Relaxed point defects in In3AlN4 (Cm)

Each is one defect in a periodic cell, named by the atoms that it adds and removes. Nearby atoms may have rearranged, and its site needn't be the most stable one. Unless it was free, the lattice is the bulk crystal's, which may come from another functional.

One interstitial Co atom (Al8CoIn24N32, net moment 1.2 μB), relaxed in r2SCAN with the lattice free:
65
Lattice="12.6109 0.0401 0.04 -9.8605 -6.9815 -5.3044 -9.8172 6.9131 -5.2968" pbc="T T T"
N -14.516 -0.002 -10.06
N -17.877 -0.667 -9.721
Al -5.128 -1.98 -8.366
Al -11.461 -0.007 -8.375
Co -6.021 0.418 -8.41
Al -4.978 2.311 -8.198
In -8.589 -1.743 -7.998
In -2.365 0.046 -7.96
In -8.598 1.711 -8.037
N -9.751 -3.479 -7.472
N -3.451 -1.755 -7.453
N -9.761 -0.009 -7.475
N -9.7 3.464 -7.477
N -3.337 1.909 -7.396
N -12.894 -3.474 -7.129
N -6.59 -1.788 -7.1
N -12.936 -0.002 -7.133
N -6.54 1.776 -7.091
N -12.813 3.473 -7.105
In -0.245 -5.164 -5.794
In -6.494 -3.5 -5.794
In -0.2 -1.695 -5.79
In -6.468 -0.038 -5.76
In -0.199 1.761 -5.781
In -0.227 5.237 -5.759
In -6.547 3.52 -5.735
In -3.55 -5.205 -5.259
In -9.829 -3.478 -5.306
In -3.509 -1.725 -5.295
In -9.827 -0.006 -5.309
In -9.838 3.452 -5.307
In -3.54 5.244 -5.253
In -3.507 1.786 -5.243
N 1.63 -5.154 -4.819
N -4.628 -3.447 -4.782
N 1.673 -1.7 -4.784
N -4.597 0.024 -4.775
N 1.669 1.756 -4.768
N -4.654 3.501 -4.775
N 1.623 5.191 -4.772
N -1.682 -5.185 -4.092
N 4.671 -3.194 -4.119
N -1.662 -1.717 -4.109
N 4.653 0.064 -4.087
N -1.654 1.772 -4.091
N 4.625 3.345 -4.064
N -1.679 5.239 -4.083
Al -1.575 -3.441 -3.084
Al 4.739 -1.584 -3.066
Al -1.594 0.021 -3.106
Al -1.579 3.502 -3.071
Al 4.719 1.718 -3.041
In -4.943 -3.358 -2.7
In 1.281 -1.716 -2.707
In 7.596 0.077 -2.653
In 1.26 1.766 -2.695
In 7.59 3.511 -2.65
N 0.097 0.016 -2.237
N 6.417 -1.64 -2.125
N 6.408 1.782 -2.122
N 3.288 -1.733 -1.836
N -3.024 0.023 -1.815
N 3.254 1.739 -1.779
In 3.315 -0.01 -0.514
In -0.119 -0.024 -0.115
